Relaxed structures from a DFT study of a vacancy of O at the 180° domain wall on (11-20) in wurtzite ZnO

They can include metastable forms and reference structures, such as a clean host or a free molecule. Learned potentials proposed many of the starting structures, and made any amorphous part.

The defect with the wall at one place (O119Zn120, charge +2), relaxed in r2SCAN+rVV10:
239
Lattice="10.3901 0 0 0 11.1751 0 -0.0021 2.7935 24.3539" pbc="T T T"
O 2.754 3.072 0.855
Zn 4.781 3.083 0.875
O 7.95 3.076 0.858
Zn 9.976 3.083 0.877
O 0.161 4.925 0.863
Zn 2.188 4.917 0.872
O 5.349 4.928 0.858
Zn 7.376 4.918 0.877
O 2.753 8.661 0.853
Zn 4.78 8.673 0.871
O 7.95 8.663 0.856
Zn 9.975 8.673 0.871
O 0.159 10.514 0.859
Zn 2.186 10.506 0.872
O 5.351 10.517 0.857
Zn 7.377 10.506 0.875
O 0.18 2.132 2.463
Zn 2.149 2.137 2.458
O 5.374 2.134 2.462
Zn 7.343 2.137 2.459
O 2.776 5.868 2.46
Zn 4.745 5.866 2.459
O 7.971 5.869 2.462
Zn 9.941 5.864 2.461
O 0.179 7.72 2.456
Zn 2.149 7.725 2.456
O 5.373 7.723 2.459
Zn 7.342 7.725 2.456
O 2.776 11.455 2.461
Zn 4.746 11.453 2.459
O 7.972 11.456 2.461
Zn 9.942 11.451 2.459
O 2.774 3.07 4.072
Zn 4.743 3.074 4.068
O 7.97 3.071 4.071
Zn 9.938 3.071 4.068
O 0.177 4.929 4.071
Zn 2.146 4.929 4.067
O 5.372 4.932 4.071
Zn 7.341 4.929 4.068
O 2.773 8.658 4.07
Zn 4.741 8.662 4.065
O 7.969 8.659 4.067
Zn 9.938 8.66 4.061
O 0.176 10.518 4.072
Zn 2.145 10.517 4.069
O 5.371 10.52 4.072
Zn 7.34 10.517 4.067
O 0.179 2.132 5.679
Zn 2.148 2.137 5.68
O 5.371 2.135 5.681
Zn 7.341 2.137 5.676
O 2.775 5.868 5.68
Zn 4.744 5.866 5.677
O 7.97 5.869 5.68
Zn 9.939 5.864 5.676
O 0.178 7.72 5.673
Zn 2.148 7.725 5.679
O 5.369 7.723 5.679
Zn 7.338 7.724 5.671
O 2.773 11.454 5.683
Zn 4.743 11.454 5.678
O 7.97 11.456 5.679
Zn 9.94 11.452 5.678
Zn 9.966 8.678 7.242
O 2.751 3.071 7.29
Zn 4.778 3.085 7.264
O 7.947 3.074 7.282
Zn 9.971 3.083 7.258
O 0.159 4.924 7.28
Zn 2.186 4.915 7.263
O 5.347 4.93 7.284
Zn 7.373 4.915 7.259
O 2.749 8.66 7.29
Zn 4.776 8.676 7.259
O 7.943 8.665 7.276
O 0.154 10.518 7.289
Zn 2.182 10.506 7.267
O 5.347 10.519 7.288
Zn 7.372 10.509 7.26
Zn 2.791 2.118 8.991
O 4.818 2.139 8.999
Zn 7.979 2.124 8.984
O 10.01 2.138 8.996
Zn 0.193 5.877 8.974
O 2.221 5.868 8.999
Zn 5.386 5.884 8.982
O 7.415 5.866 8.992
Zn 2.796 7.709 8.989
O 4.821 7.729 8.996
Zn 7.975 7.708 8.97
O 10.007 7.717 8.974
O 2.218 11.45 9.006
Zn 0.191 11.474 8.985
Zn 5.387 11.473 8.987
O 7.418 11.454 8.995
Zn 0.253 8.664 10.506
Zn 0.254 3.09 10.551
O 2.22 3.071 10.61
Zn 5.44 3.079 10.571
O 7.41 3.079 10.597
Zn 2.854 4.924 10.564
O 4.82 4.939 10.603
Zn 8.044 4.929 10.562
O 10.015 4.944 10.601
O 2.217 8.659 10.62
Zn 5.461 8.675 10.554
O 7.43 8.664 10.595
Zn 2.852 10.521 10.579
O 4.819 10.523 10.609
Zn 8.046 10.524 10.567
O 10.021 10.515 10.615
Zn 2.873 2.142 12.2
O 4.839 2.15 12.215
Zn 8.046 2.149 12.186
O 10.019 2.167 12.195
Zn 0.298 5.863 12.172
O 2.257 5.868 12.215
Zn 5.491 5.863 12.18
O 7.459 5.868 12.212
Zn 2.919 7.705 12.169
O 4.871 7.731 12.202
Zn 8.061 7.722 12.172
O 10.041 7.726 12.206
O 2.236 11.449 12.226
Zn 0.272 11.514 12.161
Zn 5.478 11.473 12.181
O 7.448 11.454 12.207
Zn 0.452 8.882 13.451
Zn 0.284 3.045 13.786
O 2.25 3.086 13.831
Zn 5.491 3.061 13.813
O 7.463 3.071 13.828
Zn 2.928 4.923 13.78
O 4.882 4.937 13.815
Zn 8.07 4.925 13.798
O 10.053 4.954 13.815
O 2.301 8.664 13.833
Zn 5.461 8.696 13.772
O 7.479 8.674 13.808
O 4.882 10.548 13.829
Zn 2.928 10.571 13.826
Zn 8.073 10.555 13.812
O 10.056 10.554 13.835
Zn 2.896 2.164 15.442
O 4.863 2.158 15.442
Zn 8.087 2.153 15.442
O 10.065 2.172 15.442
Zn 0.459 5.471 15.442
Zn 5.462 5.819 15.442
O 7.48 5.85 15.441
O 2.313 5.876 15.441
Zn 2.948 7.738 15.442
O 4.941 7.74 15.441
Zn 7.633 7.734 15.441
Zn 0.315 11.494 15.441
O 2.276 11.465 15.442
Zn 5.507 11.482 15.442
O 7.479 11.458 15.441
O 2.305 8.664 17.05
O 10.059 10.553 17.047
Zn 0.286 3.044 17.097
O 2.253 3.086 17.053
Zn 5.494 3.061 17.07
O 7.465 3.071 17.055
Zn 2.931 4.924 17.103
O 4.885 4.937 17.068
Zn 8.073 4.925 17.084
O 10.056 4.953 17.069
Zn 5.464 8.695 17.111
O 7.482 8.674 17.073
O 4.886 10.548 17.054
Zn 2.931 10.572 17.057
Zn 8.076 10.555 17.069
Zn 0.456 8.882 17.43
Zn 2.878 2.145 18.686
O 4.845 2.148 18.669
Zn 8.05 2.151 18.699
O 10.025 2.165 18.688
Zn 0.302 5.86 18.714
O 2.262 5.869 18.668
Zn 5.496 5.86 18.705
O 7.464 5.869 18.671
Zn 2.923 7.708 18.717
O 4.877 7.729 18.68
Zn 8.066 7.724 18.711
O 10.047 7.724 18.675
Zn 0.276 11.511 18.725
O 2.241 11.451 18.657
Zn 5.483 11.471 18.704
O 7.454 11.456 18.675
Zn 0.265 3.089 20.325
O 2.231 3.07 20.276
Zn 5.452 3.078 20.307
O 7.422 3.078 20.289
Zn 2.866 4.926 20.311
O 4.832 4.94 20.284
Zn 8.056 4.931 20.315
O 10.027 4.946 20.287
O 2.227 8.658 20.267
Zn 5.473 8.673 20.323
O 7.441 8.661 20.29
Zn 2.864 10.523 20.297
O 4.83 10.523 20.277
Zn 8.057 10.525 20.309
O 10.032 10.514 20.271
Zn 0.264 8.66 20.369
Zn 0.247 5.861 21.937
O 2.215 5.87 21.89
Zn 5.436 5.869 21.926
O 7.406 5.867 21.896
Zn 2.843 7.726 21.921
O 4.81 7.728 21.893
Zn 8.027 7.721 21.936
O 9.998 7.715 21.915
Zn 0.243 11.457 21.922
O 2.211 11.452 21.883
Zn 5.436 11.459 21.92
O 7.406 11.456 21.891
Zn 2.839 13.31 21.918
O 4.807 13.313 21.891
Zn 8.031 13.313 21.923
O 10.002 13.31 21.893
Zn 0.187 3.082 23.509
O 2.216 3.071 23.494
Zn 5.383 3.086 23.505
O 7.411 3.072 23.501
Zn 2.788 4.913 23.504
O 4.815 4.93 23.499
Zn 7.978 4.915 23.509
O 10.008 4.925 23.504
Zn 0.187 8.679 23.523
O 2.215 8.661 23.494
Zn 5.38 8.677 23.51
O 7.409 8.664 23.505
Zn 2.786 10.505 23.5
O 4.814 10.52 23.495
Zn 7.976 10.507 23.505
O 10.006 10.518 23.493

The defect with the wall at one place (O119Zn120, charge +2), relaxed in r2SCAN+rVV10:
239
Lattice="10.3901 0 0 0 11.1751 0 -0.0021 2.7935 24.3539" pbc="T T T"
Zn 4.839 3.091 0.847
Zn 10.034 3.093 0.845
Zn 2.247 4.918 0.843
Zn 4.84 8.677 0.842
Zn 10.032 8.671 0.833
O 0.218 10.511 0.832
Zn 2.25 10.501 0.829
Zn 7.43 10.502 0.849
O 2.808 3.073 0.855
O 8.007 3.068 0.866
O 0.215 4.932 0.856
O 5.407 4.933 0.859
Zn 7.434 4.911 0.851
O 2.811 8.66 0.853
O 8.004 8.661 0.859
O 5.405 10.523 0.856
Zn 4.763 0.293 2.413
Zn 9.972 0.282 2.365
Zn 2.179 2.143 2.425
Zn 7.373 2.139 2.439
Zn 4.784 5.873 2.43
Zn 9.971 5.884 2.41
Zn 2.181 7.723 2.422
Zn 7.371 7.717 2.424
O 2.794 0.282 2.455
O 0.203 2.133 2.475
O 5.405 2.141 2.469
O 2.814 5.873 2.458
O 8.004 5.864 2.47
O 0.21 7.738 2.461
O 5.404 7.733 2.464
O 8.008 11.452 2.481
Zn 4.745 3.092 4.041
Zn 9.952 3.133 4.02
Zn 2.178 4.942 4.045
Zn 4.732 8.657 4.04
Zn 9.926 8.657 4.032
Zn 2.162 10.516 4.031
Zn 7.304 10.498 4.029
O 2.775 3.073 4.067
O 7.988 3.067 4.087
O 5.385 4.943 4.075
Zn 7.35 4.935 4.06
O 0.204 4.961 4.055
O 2.765 8.661 4.072
O 7.967 8.661 4.076
O 0.182 10.52 4.065
O 5.352 10.525 4.063
Zn 9.771 11.676 5.309
Zn 9.939 5.838 5.646
Zn 7.294 7.717 5.64
Zn 4.761 11.489 5.633
O 0.166 2.173 5.695
Zn 2.15 2.174 5.671
O 5.34 2.166 5.689
Zn 7.295 2.188 5.686
O 2.76 5.864 5.688
Zn 4.731 5.855 5.673
O 7.973 5.879 5.691
O 0.169 7.748 5.675
Zn 2.152 7.718 5.658
O 5.34 7.731 5.676
O 2.743 11.467 5.669
O 7.923 11.457 5.694
O 2.743 3.076 7.302
Zn 4.714 3.1 7.302
O 7.946 3.083 7.302
Zn 9.907 3.112 7.301
Zn 2.135 4.946 7.302
O 0.157 4.966 7.302
O 5.358 4.951 7.303
Zn 7.326 4.957 7.302
Zn 9.764 8.262 7.302
O 2.741 8.643 7.302
Zn 4.76 8.614 7.302
O 7.91 8.669 7.302
Zn 2.581 10.528 7.301
O 5.284 10.534 7.302
Zn 7.275 10.531 7.302
O 0.162 2.173 8.909
Zn 2.146 2.174 8.931
O 5.335 2.166 8.915
Zn 7.29 2.19 8.918
O 2.756 5.864 8.916
Zn 4.728 5.854 8.931
O 7.969 5.88 8.914
O 0.165 7.747 8.93
Zn 2.148 7.718 8.944
O 5.336 7.731 8.929
O 2.738 11.466 8.933
O 7.917 11.458 8.911
Zn 9.935 5.837 8.957
Zn 7.29 7.717 8.963
Zn 4.757 11.489 8.971
Zn 9.765 11.677 9.293
O 2.767 3.074 10.536
O 7.98 3.069 10.518
O 5.376 4.942 10.53
Zn 7.343 4.939 10.547
O 0.196 4.959 10.55
O 2.756 8.662 10.532
O 7.959 8.663 10.528
O 0.174 10.518 10.538
O 5.344 10.523 10.542
Zn 4.738 3.089 10.565
Zn 9.945 3.13 10.586
Zn 2.171 4.944 10.561
Zn 4.725 8.654 10.566
Zn 9.919 8.654 10.575
Zn 2.155 10.518 10.573
Zn 7.297 10.501 10.578
O 0.189 2.133 12.132
O 5.391 2.142 12.138
O 7.989 5.864 12.137
O 0.194 7.74 12.149
O 5.389 7.734 12.145
O 7.994 11.451 12.127
Zn 2.163 2.144 12.171
Zn 7.358 2.141 12.157
O 2.799 5.872 12.15
Zn 4.769 5.872 12.169
Zn 9.956 5.883 12.187
Zn 2.165 7.725 12.176
Zn 7.355 7.72 12.172
O 2.779 11.455 12.151
Zn 4.748 11.466 12.185
Zn 9.958 11.453 12.231
O 8.01 3.07 13.743
O 2.814 3.075 13.752
Zn 4.785 3.077 13.781
Zn 9.978 3.076 13.784
O 0.219 4.929 13.754
Zn 2.19 4.933 13.784
O 5.413 4.932 13.752
Zn 7.382 4.928 13.779
O 2.815 8.661 13.757
Zn 4.785 8.663 13.787
O 8.006 8.663 13.751
Zn 9.974 8.655 13.798
O 0.222 10.508 13.777
Zn 2.194 10.515 13.797
O 5.411 10.522 13.754
Zn 7.378 10.52 13.782
O 0.214 2.137 15.354
Zn 2.245 2.126 15.367
O 5.407 2.139 15.356
Zn 7.435 2.124 15.361
O 2.81 5.866 15.362
Zn 4.838 5.88 15.366
O 8.005 5.865 15.355
Zn 10.034 5.876 15.371
O 0.213 7.718 15.365
Zn 2.243 7.708 15.37
O 5.406 7.723 15.36
Zn 7.434 7.707 15.366
O 2.813 11.458 15.366
Zn 4.841 11.471 15.372
O 8.006 11.455 15.355
Zn 10.034 11.472 15.385
Zn 0.248 3.085 17.087
O 2.273 3.075 17.071
Zn 5.444 3.086 17.086
O 7.47 3.073 17.067
Zn 2.846 4.918 17.09
O 4.872 4.928 17.072
Zn 8.037 4.918 17.087
O 10.063 4.926 17.074
Zn 0.247 8.67 17.092
O 2.273 8.663 17.073
Zn 5.442 8.67 17.09
O 7.469 8.659 17.07
Zn 2.848 10.505 17.093
O 4.874 10.515 17.073
Zn 8.034 10.504 17.087
O 10.062 10.512 17.079
Zn 0.282 5.863 18.674
O 2.251 5.868 18.676
Zn 5.477 5.865 18.674
O 7.447 5.867 18.676
Zn 2.88 7.724 18.674
O 4.849 7.721 18.677
Zn 8.074 7.724 18.673
O 10.043 7.719 18.677
Zn 0.282 11.451 18.677
O 2.252 11.456 18.677
Zn 5.478 11.453 18.675
O 7.447 11.456 18.675
Zn 2.881 13.312 18.67
O 4.851 13.31 18.673
Zn 8.074 13.312 18.671
O 10.044 13.307 18.671
Zn 0.286 3.072 20.275
O 2.254 3.071 20.282
Zn 5.482 3.074 20.279
O 7.45 3.07 20.285
Zn 2.883 4.929 20.281
O 4.852 4.932 20.287
Zn 8.078 4.929 20.283
O 10.047 4.929 20.287
Zn 0.285 8.659 20.282
O 2.254 8.658 20.285
Zn 5.481 8.661 20.282
O 7.449 8.658 20.286
Zn 2.883 10.516 20.282
O 4.851 10.519 20.286
Zn 8.078 10.516 20.282
O 10.046 10.516 20.286
Zn 0.284 5.865 21.892
O 2.253 5.869 21.893
Zn 5.48 5.866 21.892
O 7.45 5.866 21.897
Zn 2.883 7.724 21.89
O 4.852 7.722 21.895
Zn 8.075 7.724 21.894
O 10.044 7.719 21.893
Zn 0.284 11.451 21.89
O 2.254 11.457 21.894
Zn 5.48 11.453 21.891
O 7.449 11.456 21.895
Zn 2.885 13.311 21.884
O 4.854 13.31 21.893
Zn 8.075 13.312 21.893
O 10.045 13.307 21.886
Zn 0.258 3.091 23.455
O 2.28 3.077 23.49
Zn 5.448 3.088 23.472
O 7.475 3.072 23.504
Zn 2.852 4.921 23.473
O 4.877 4.931 23.502
Zn 8.042 4.918 23.481
O 10.07 4.93 23.503
Zn 0.252 8.67 23.471
O 2.276 8.661 23.496
Zn 5.446 8.672 23.478
O 7.472 8.658 23.504
Zn 2.851 10.502 23.473
O 4.876 10.517 23.498
Zn 8.037 10.502 23.476
O 10.064 10.511 23.494

The defect with the wall at one place (O119Zn120, charge +2), relaxed in r2SCAN+rVV10:
239
Lattice="10.3901 0 0 0 11.1751 0 -0.0021 2.7935 24.3539" pbc="T T T"
O 2.773 3.076 0.854
Zn 4.8 3.085 0.856
O 7.969 3.077 0.853
Zn 9.997 3.084 0.855
O 0.178 4.926 0.858
Zn 2.205 4.92 0.861
O 5.37 4.928 0.856
Zn 7.398 4.92 0.86
O 2.773 8.663 0.856
Zn 4.8 8.671 0.861
O 7.969 8.664 0.855
Zn 9.996 8.669 0.862
O 0.178 10.511 0.856
Zn 2.206 10.507 0.86
O 5.369 10.514 0.855
Zn 7.397 10.506 0.86
Zn 2.166 2.138 2.443
Zn 7.359 2.138 2.439
Zn 4.762 5.867 2.445
Zn 9.957 5.864 2.446
Zn 2.166 7.726 2.447
Zn 7.359 7.725 2.442
Zn 4.762 11.454 2.443
Zn 9.957 11.45 2.442
O 2.793 0.281 2.46
O 7.988 0.282 2.457
O 0.196 2.131 2.452
O 5.39 2.135 2.455
O 2.792 5.869 2.462
O 7.988 5.869 2.458
O 0.196 7.718 2.46
O 5.389 7.723 2.46
Zn 4.751 3.078 4.044
Zn 9.95 3.075 4.036
Zn 7.351 10.514 4.048
O 2.783 3.072 4.071
O 7.982 3.073 4.064
O 0.188 4.932 4.075
Zn 2.157 4.931 4.056
O 5.382 4.935 4.072
Zn 7.351 4.931 4.051
O 2.784 8.658 4.074
Zn 4.753 8.663 4.053
O 7.982 8.658 4.067
Zn 9.95 8.656 4.051
O 0.19 10.514 4.066
Zn 2.158 10.517 4.053
O 5.383 10.52 4.069
Zn 7.338 2.133 5.646
O 0.191 2.134 5.663
Zn 2.162 2.14 5.67
O 5.373 2.137 5.67
O 2.777 5.865 5.687
Zn 4.747 5.872 5.664
O 7.982 5.867 5.675
Zn 9.95 5.867 5.669
O 0.186 7.721 5.681
Zn 2.157 7.725 5.671
O 5.376 7.726 5.68
Zn 7.344 7.721 5.657
O 2.781 11.457 5.681
Zn 4.75 11.454 5.661
O 7.98 11.46 5.67
Zn 9.948 11.454 5.652
Zn 4.789 3.101 7.234
Zn 9.94 3.091 7.194
Zn 7.377 4.924 7.246
Zn 9.962 8.696 7.229
Zn 2.188 10.497 7.247
Zn 7.379 10.505 7.237
O 2.759 3.071 7.298
O 7.939 3.072 7.273
O 0.155 4.922 7.303
Zn 2.19 4.917 7.262
O 5.354 4.942 7.286
O 2.756 8.656 7.293
Zn 4.783 8.68 7.254
O 7.943 8.662 7.272
O 0.162 10.532 7.278
O 5.356 10.524 7.28
Zn 2.862 2.088 8.971
O 4.869 2.144 8.98
Zn 7.97 2.119 8.96
O 10.01 2.138 8.985
O 2.216 5.862 9.01
Zn 5.412 5.905 8.975
O 7.443 5.867 8.986
Zn 0.192 5.951 8.95
Zn 2.807 7.709 8.994
O 4.831 7.74 8.999
Zn 7.972 7.724 8.973
O 10.006 7.766 8.981
O 7.451 11.447 8.988
Zn 0.216 11.472 8.969
O 2.235 11.45 8.999
Zn 5.423 11.466 8.976
Zn 0.431 3.308 10.189
Zn 5.433 3.115 10.541
Zn 2.9 10.504 10.547
O 2.273 3.076 10.606
O 7.448 3.088 10.585
Zn 2.9 4.98 10.593
O 4.855 4.963 10.607
Zn 8.05 4.964 10.579
O 10.033 4.969 10.609
Zn 0.259 8.64 10.56
O 2.225 8.671 10.611
Zn 5.464 8.654 10.586
O 7.435 8.657 10.606
O 4.853 10.526 10.595
Zn 8.042 10.507 10.566
O 10.024 10.544 10.598
Zn 7.622 2.144 12.213
Zn 2.929 2.15 12.215
O 4.919 2.156 12.215
Zn 0.3 5.908 12.214
O 2.26 5.874 12.217
Zn 5.493 5.898 12.217
O 7.463 5.867 12.214
Zn 2.88 7.747 12.22
O 4.847 7.747 12.219
Zn 8.072 7.736 12.216
O 10.049 7.761 12.218
Zn 0.443 11.064 12.218
Zn 5.443 11.412 12.218
O 7.461 11.436 12.214
O 2.297 11.463 12.216
O 2.296 3.077 13.825
O 7.474 3.084 13.844
Zn 2.923 4.984 13.831
O 4.877 4.961 13.829
Zn 8.066 4.967 13.842
O 10.05 4.967 13.822
Zn 5.484 8.65 13.845
O 2.242 8.674 13.829
O 7.456 8.658 13.829
O 4.874 10.525 13.844
O 10.045 10.542 13.846
Zn 5.454 3.109 13.883
Zn 0.276 8.632 13.871
Zn 2.92 10.511 13.877
Zn 8.061 10.512 13.856
Zn 0.448 3.297 14.207
O 2.238 5.864 15.432
O 7.451 5.868 15.449
O 4.842 7.736 15.446
O 2.259 11.458 15.443
O 7.461 11.456 15.445
Zn 2.921 2.12 15.491
O 4.875 2.142 15.455
Zn 8.062 2.137 15.484
O 10.044 2.137 15.451
Zn 0.273 5.925 15.499
Zn 5.48 5.884 15.479
Zn 2.875 7.733 15.462
Zn 8.046 7.739 15.474
O 10.021 7.753 15.465
Zn 0.299 11.448 15.489
Zn 5.492 11.448 15.48
O 2.231 3.072 17.041
O 10.036 4.926 17.046
Zn 0.266 3.07 17.146
Zn 5.475 3.083 17.099
O 7.445 3.075 17.064
Zn 2.866 4.938 17.074
O 4.834 4.935 17.053
Zn 8.06 4.94 17.086
Zn 0.267 8.674 17.103
O 2.234 8.66 17.053
Zn 5.455 8.664 17.085
O 7.425 8.666 17.064
Zn 2.868 10.516 17.089
O 4.835 10.527 17.059
Zn 8.058 10.521 17.091
O 10.029 10.532 17.063
O 4.823 2.142 18.671
Zn 0.255 5.867 18.694
O 2.223 5.864 18.661
Zn 5.449 5.869 18.691
O 7.42 5.867 18.67
Zn 2.851 7.726 18.689
O 4.82 7.727 18.67
Zn 8.043 7.729 18.695
O 10.015 7.723 18.673
Zn 0.258 11.446 18.708
O 2.227 11.458 18.668
Zn 5.448 11.454 18.697
O 7.418 11.454 18.674
Zn 2.856 13.317 18.691
Zn 8.039 13.312 18.706
O 10.011 13.303 18.694
Zn 0.249 3.074 20.317
O 2.217 3.073 20.278
Zn 5.44 3.075 20.303
O 7.409 3.075 20.289
Zn 2.845 4.934 20.293
O 4.814 4.934 20.28
Zn 8.038 4.934 20.299
O 10.009 4.93 20.279
Zn 0.247 8.655 20.304
O 2.216 8.659 20.279
Zn 5.44 8.66 20.298
O 7.41 8.66 20.285
Zn 2.845 10.518 20.299
O 4.813 10.52 20.284
Zn 8.037 10.517 20.302
O 10.007 10.513 20.29
Zn 0.24 5.864 21.908
O 2.209 5.869 21.889
Zn 5.434 5.867 21.908
O 7.404 5.87 21.892
Zn 2.837 7.726 21.908
O 4.806 7.723 21.893
Zn 8.031 7.726 21.912
O 10.001 7.719 21.897
Zn 0.24 11.45 21.915
O 2.209 11.457 21.892
Zn 5.434 11.453 21.912
O 7.404 11.457 21.895
Zn 2.837 13.313 21.909
O 4.806 13.309 21.894
Zn 8.03 13.312 21.914
O 10 13.305 21.901
Zn 0.2 3.083 23.499
O 2.228 3.076 23.496
Zn 5.393 3.084 23.494
O 7.421 3.077 23.499
Zn 2.797 4.92 23.491
O 4.824 4.928 23.494
Zn 7.991 4.92 23.492
O 10.019 4.925 23.494
Zn 0.201 8.669 23.496
O 2.228 8.663 23.497
Zn 5.394 8.671 23.493
O 7.421 8.664 23.498
Zn 2.797 10.507 23.494
O 4.824 10.514 23.498
Zn 7.992 10.506 23.495
O 10.02 10.511 23.5

The defect with the wall at one place (O119Zn120, charge +2), relaxed in r2SCAN+rVV10:
239
Lattice="10.3901 0 0 0 11.1751 0 -0.0021 2.7935 24.3539" pbc="T T T"
O 2.783 3.076 0.851
Zn 4.809 3.082 0.856
O 7.978 3.078 0.852
Zn 10.005 3.082 0.853
O 0.187 4.923 0.859
Zn 2.214 4.92 0.861
O 5.379 4.925 0.856
Zn 7.406 4.92 0.861
O 2.782 8.662 0.856
Zn 4.809 8.668 0.86
O 7.978 8.664 0.856
Zn 10.005 8.666 0.862
O 0.188 10.508 0.854
Zn 2.214 10.506 0.858
O 5.379 10.511 0.853
Zn 7.406 10.506 0.859
O 0.209 2.128 2.448
Zn 2.178 2.135 2.439
Zn 7.371 2.135 2.437
Zn 4.774 5.863 2.444
Zn 9.969 5.861 2.447
Zn 2.178 7.724 2.445
Zn 7.371 7.724 2.443
Zn 9.97 11.447 2.44
Zn 4.774 11.45 2.441
O 5.402 2.132 2.454
O 2.804 5.867 2.462
O 8 5.868 2.459
O 0.208 7.716 2.458
O 5.402 7.719 2.458
O 2.805 11.454 2.458
O 8 11.456 2.457
Zn 4.772 3.073 4.047
Zn 9.964 3.071 4.034
O 2.803 3.071 4.064
O 7.996 3.073 4.061
O 0.203 4.928 4.076
Zn 2.173 4.929 4.059
O 5.399 4.931 4.071
Zn 7.368 4.932 4.056
O 2.802 8.655 4.072
Zn 4.772 8.657 4.056
O 7.997 8.656 4.068
Zn 9.966 8.651 4.053
O 0.207 10.509 4.062
Zn 2.176 10.514 4.054
O 5.4 10.516 4.064
Zn 7.369 10.514 4.051
Zn 7.359 2.132 5.641
Zn 9.966 11.45 5.643
O 0.208 2.132 5.655
Zn 2.178 2.134 5.652
O 5.393 2.136 5.675
O 2.789 5.857 5.69
Zn 4.758 5.867 5.657
O 7.997 5.861 5.683
Zn 9.965 5.861 5.666
O 0.201 7.718 5.68
Zn 2.171 7.72 5.662
O 5.393 7.722 5.682
Zn 7.362 7.719 5.655
O 2.798 11.45 5.681
Zn 4.766 11.451 5.65
O 7.998 11.454 5.674
Zn 9.949 3.071 7.213
O 2.792 3.074 7.292
Zn 4.762 3.078 7.257
O 7.989 3.074 7.276
O 0.188 4.924 7.324
Zn 2.165 4.935 7.29
O 5.381 4.933 7.293
Zn 7.345 4.928 7.265
O 2.791 8.651 7.298
Zn 4.76 8.661 7.272
O 7.991 8.659 7.283
Zn 9.958 8.676 7.254
O 0.203 10.528 7.283
Zn 2.174 10.507 7.271
O 5.398 10.515 7.277
Zn 7.364 10.512 7.259
O 0.201 2.124 8.85
Zn 7.388 2.114 8.832
Zn 9.927 5.946 8.832
Zn 9.976 11.463 8.846
Zn 2.26 2.081 8.851
O 5.367 2.142 8.886
O 2.761 5.86 8.917
Zn 4.79 5.896 8.86
O 7.933 5.869 8.89
Zn 2.202 7.712 8.882
O 5.355 7.739 8.899
Zn 7.373 7.726 8.856
O 0.168 7.751 8.882
O 2.797 11.427 8.896
O 7.963 11.45 8.888
Zn 4.828 11.456 8.857
Zn 0.31 3.375 10.232
O 2.221 3.077 10.605
Zn 5.387 3.11 10.555
O 7.493 3.076 10.574
Zn 2.854 4.941 10.632
O 4.867 4.952 10.611
Zn 7.948 4.963 10.606
O 9.991 5.015 10.643
O 7.452 8.65 10.604
Zn 0.184 8.658 10.585
O 2.215 8.668 10.622
Zn 5.419 8.663 10.614
Zn 2.866 10.476 10.589
O 4.878 10.525 10.601
Zn 7.972 10.499 10.585
O 10.017 10.546 10.601
Zn 2.893 2.158 12.195
O 4.887 2.16 12.208
Zn 7.642 2.151 12.201
Zn 0.281 5.927 12.232
O 2.241 5.871 12.224
Zn 5.457 5.897 12.216
O 7.427 5.876 12.229
Zn 2.854 7.745 12.214
O 4.822 7.747 12.224
Zn 8.048 7.739 12.216
O 10.025 7.772 12.232
Zn 0.42 11.083 12.211
Zn 5.428 11.425 12.216
O 7.445 11.445 12.218
O 2.28 11.466 12.216
O 2.28 3.076 13.825
O 7.461 3.082 13.837
Zn 2.907 4.98 13.842
O 4.86 4.959 13.835
Zn 8.05 4.966 13.848
O 10.032 4.974 13.833
O 2.229 8.675 13.832
Zn 5.467 8.657 13.848
O 7.438 8.664 13.832
O 4.86 10.532 13.842
O 10.033 10.557 13.846
Zn 5.442 3.107 13.874
Zn 0.264 8.65 13.879
Zn 2.906 10.513 13.878
Zn 8.05 10.516 13.857
Zn 0.434 3.304 14.207
O 2.225 5.867 15.437
O 4.83 7.739 15.447
O 2.248 11.46 15.445
O 7.449 11.459 15.447
Zn 2.911 2.123 15.487
O 4.865 2.145 15.451
Zn 8.049 2.14 15.481
O 10.031 2.143 15.454
Zn 0.259 5.932 15.506
Zn 5.468 5.886 15.48
O 7.439 5.871 15.453
Zn 2.863 7.736 15.463
Zn 8.034 7.742 15.473
O 10.009 7.761 15.467
Zn 0.288 11.456 15.491
Zn 5.481 11.451 15.479
O 2.223 3.074 17.041
Zn 0.258 3.074 17.146
Zn 5.466 3.085 17.096
O 7.436 3.078 17.064
Zn 2.857 4.94 17.076
O 4.825 4.937 17.055
Zn 8.051 4.942 17.087
O 10.027 4.93 17.051
Zn 0.258 8.679 17.106
O 2.226 8.662 17.056
Zn 5.446 8.666 17.085
O 7.417 8.669 17.067
Zn 2.86 10.518 17.089
O 4.827 10.529 17.06
Zn 8.05 10.523 17.091
O 10.021 10.537 17.064
Zn 2.851 2.143 18.689
O 4.819 2.143 18.67
Zn 0.249 5.87 18.697
O 2.218 5.866 18.665
Zn 5.444 5.87 18.692
O 7.415 5.87 18.673
Zn 2.846 7.728 18.69
O 4.815 7.728 18.672
Zn 8.037 7.731 18.695
O 10.009 7.726 18.676
Zn 0.253 11.449 18.708
O 2.221 11.46 18.67
Zn 5.443 11.456 18.696
O 7.413 11.457 18.676
Zn 8.034 13.314 18.704
O 10.006 13.306 18.695
Zn 0.247 3.075 20.317
O 2.215 3.074 20.279
Zn 5.438 3.076 20.301
O 7.407 3.076 20.29
Zn 2.844 4.935 20.293
O 4.812 4.934 20.281
Zn 8.036 4.935 20.299
O 10.007 4.931 20.281
Zn 0.245 8.656 20.305
O 2.214 8.661 20.282
Zn 5.439 8.661 20.298
O 7.408 8.661 20.288
Zn 2.843 10.52 20.298
O 4.811 10.521 20.285
Zn 8.035 10.519 20.301
O 10.005 10.514 20.291
Zn 0.242 5.864 21.908
O 2.211 5.87 21.89
Zn 5.436 5.867 21.907
O 7.405 5.871 21.894
Zn 2.839 7.727 21.908
O 4.808 7.722 21.894
Zn 8.033 7.727 21.911
O 10.003 7.719 21.898
Zn 0.241 11.449 21.915
O 2.211 11.457 21.893
Zn 5.436 11.452 21.91
O 7.405 11.458 21.897
Zn 2.839 13.313 21.907
O 4.807 13.309 21.893
Zn 8.032 13.313 21.913
O 10.002 13.305 21.901
Zn 0.206 3.081 23.498
O 2.233 3.077 23.495
Zn 5.399 3.082 23.493
O 7.426 3.078 23.499
Zn 2.803 4.92 23.489
O 4.83 4.925 23.494
Zn 7.996 4.92 23.491
O 10.024 4.923 23.493
Zn 0.206 8.668 23.497
O 2.232 8.664 23.498
Zn 5.4 8.669 23.494
O 7.427 8.665 23.5
Zn 2.803 10.507 23.493
O 4.829 10.512 23.497
Zn 7.997 10.507 23.494
O 10.024 10.509 23.5
